Relaxed structures: Ia-3d Y3Al5O12(110) on P-4m2 AlInAs2(112) [zincblende (110)]

1 cell of Y3Al5O12(110) on 2 of AlInAs2(112), with [1-1-1] along [20-1]; the film is strained by −1.9% and −2.3% in the plane and +1.5% along its normal. The learned potential PET-MAD placed the film on the substrate, for up to three pairs of terminations. DFT then relaxed up to 6 Å on each side of the interface, with the rest of the substrate held and the rest of the film rigid, and the same atoms of each slab alone.

The strained slab of Ia-3d Y3Al5O12(110) alone (50 Al, 120 O and 30 Y atoms), relaxed in r2SCAN+rVV10:
200
Lattice="5.8546 8.3105 0 -5.8546 8.3105 0 0 0 35.84" pbc="T T F"
O 0.854 15.24 6.9
Y -3.36 5.679 7.636
Al -0.361 14.219 7.599
O 0.685 12.835 7.753
O 0.168 2.443 7.931
O 4.508 8.468 7.965
O -2.503 8.927 8.24
Y -5.021 8.774 8.296
O 1.591 10.39 8.251
Y 3.923 10.469 8.482
Al -2.179 10.564 8.608
O -1.657 14.193 8.65
Al 1.098 8.856 8.718
O -3.283 11.83 8.743
O 2.046 7.47 8.772
O -0.141 4.97 9.074
O 2.847 12.503 9.148
O -3.647 6.979 9.31
Al 0.98 11.815 9.345
Al 0.806 3.42 9.368
Al 3.81 7.538 9.397
O -0.791 11.097 9.475
O -0.293 8.399 9.609
Al -2.034 7.827 9.696
O -0.217 16.087 10.147
O -0.884 2.986 10.293
Al -1.668 4.567 10.333
O 3.418 9.188 10.287
O -4.485 10.031 10.262
Y 0.877 6.452 10.39
Y -2.031 12.828 10.45
O 0.438 13.274 10.42
O -1.498 6.333 10.554
Al 0.992 14.927 10.569
O 1.548 4.363 11.001
O 3.256 6.613 10.993
O 1.315 10.95 11.049
O -2.348 8.569 11.256
Y -0.508 1.301 11.621
Al 2.43 9.71 11.621
Y -0.484 9.725 11.722
Al -3.474 9.819 11.66
O -2.463 4.44 12.104
O 1.312 8.454 12.067
O -2.304 11.036 12.051
O -4.272 6.666 12.212
Al 3.882 6.568 12.643
Y 1.023 12.809 12.624
Al 0.987 4.497 12.662
O 0.371 6.131 12.693
Y -1.942 6.541 12.715
O -1.304 13.265 12.688
O 3.518 10.101 12.927
O 5.091 7.778 13.049
O -4.52 9.318 12.951
O -0.196 3.274 13.072
O -0.757 8.322 13.579
O -0.194 11.091 13.579
Al -1.939 3.476 13.748
Al -4.866 7.63 13.748
Al 0.988 7.63 13.746
Al -1.939 11.785 13.748
O 2.171 4.167 13.917
O 2.733 6.936 13.916
O -3.126 7.449 14.452
O 2.174 11.968 14.452
O -1.568 5.146 14.583
O 0.617 14.272 14.584
Y 0.991 2.442 14.823
Al -1.928 8.663 14.837
Y 3.914 8.662 14.823
O 1.591 9.118 14.771
O -2.542 10.296 14.771
Al 0.978 10.752 14.836
O -1.344 2.507 15.294
O -5.464 8.6 15.295
O 0.629 6.829 15.45
O -1.578 12.585 15.45
Y -3.403 5.553 15.899
Al -0.48 5.552 15.895
Y 2.452 5.553 15.896
Al -0.47 13.862 15.895
O 0.628 4.279 16.344
O 4.274 6.825 16.343
O -1.349 8.604 16.501
O 0.4 10.812 16.501
Al -4.875 8.664 16.958
Y 0.99 8.661 16.969
O 3.309 9.115 17.019
O -4.26 10.3 17.019
Y -1.941 10.754 16.969
Al 3.923 10.751 16.957
O -1.558 5.961 17.212
O 0.608 13.454 17.211
O -3.679 7.442 17.34
O 2.729 11.974 17.339
O 2.734 4.174 17.877
O 2.17 6.931 17.877
Al 0.988 3.475 18.046
Al -1.939 7.63 18.046
Al 3.915 7.63 18.046
Al 0.988 11.785 18.046
O -0.758 2.774 18.215
O 5.661 8.329 18.215
O -0.199 7.82 18.753
O -0.752 11.596 18.752
O -2.32 9.298 18.881
O 1.37 10.118 18.881
Y -1.937 4.505 19.122
O 0.381 4.961 19.072
Al 0.996 6.596 19.135
Al -1.947 12.819 19.135
O -1.333 14.455 19.073
Y 0.987 14.909 19.123
O -2.528 6.657 19.591
O 1.578 12.759 19.591
O 1.348 2.671 19.748
O 3.554 8.434 19.749
Y -0.475 1.398 20.195
Al -3.398 9.708 20.197
Y -0.476 9.709 20.193
Al 2.446 9.708 20.198
O -4.506 8.432 20.641
O 3.556 10.985 20.642
O 1.583 6.66 20.798
O -2.536 12.754 20.797
Y 0.987 4.507 21.268
O -1.335 4.964 21.322
Al -1.95 6.597 21.256
Y 3.917 6.598 21.268
Al 0.999 12.819 21.256
O 0.385 14.452 21.32
O 1.359 9.299 21.509
O -2.31 10.117 21.509
O -0.753 7.813 21.64
O -0.199 11.604 21.639
O -0.194 2.78 22.175
O 5.097 8.322 22.176
Al -1.939 3.474 22.345
Al -4.867 7.63 22.343
Al 0.988 7.63 22.345
Al -1.939 11.786 22.344
O -3.122 6.936 22.513
O 2.171 12.477 22.514
O 2.174 3.658 23.049
O 2.729 7.449 23.049
O 0.617 5.962 23.181
O -1.568 13.456 23.18
Y -1.891 8.683 23.373
Al 3.914 8.664 23.43
O -4.196 9.14 23.437
O 3.289 10.3 23.394
Al 0.966 2.459 23.47
Y 1 10.762 23.464
O 0.406 8.627 23.905
O -1.6 4.308 24.012
O -1.405 10.754 23.996
O 0.614 15.16 24.001
Y -3.404 5.586 24.407
Al -0.488 5.563 24.445
Al -0.501 13.905 24.482
Y 2.452 5.519 24.553
O -1.572 6.899 24.849
O 0.666 12.661 24.854
O 0.306 2.523 25.1
O 4.526 8.554 25.058
Y -4.974 8.614 25.535
Al 0.975 8.681 25.62
Y 3.853 10.656 25.649
O 1.542 10.356 25.686
Al -1.876 10.819 25.721
O 0.464 5.151 25.84
O -1.569 14.236 25.796
O 2.154 7.409 25.905
O -3.182 11.956 25.967
O -3.625 6.927 26.342
O -2.54 9.229 26.306
O 2.762 12.513 26.404
Al -1.827 7.524 26.553
Al 0.941 12.06 26.569
Al 0.945 3.511 26.701
Al 3.858 7.5 26.726
O -0.184 8.202 26.808
O -0.678 11.426 26.786
O -0.21 15.962 27.333
O 1.112 1.786 27.381
O 3.658 9.253 27.401
Al -1.874 4.68 27.513
O -0.881 3.29 27.582
Y 1.064 6.502 27.732
O -1.434 6.27 27.846
Al -4.628 6.701 27.818
O 0.784 13.322 27.912
Y -2.097 12.708 28.017
O 1.497 4.478 28.128
O 3.204 6.609 28.204
Al -3.24 9.529 28.157
Y -0.52 1.148 28.55
O -3.94 8.03 28.822
O -2.409 10.773 28.928
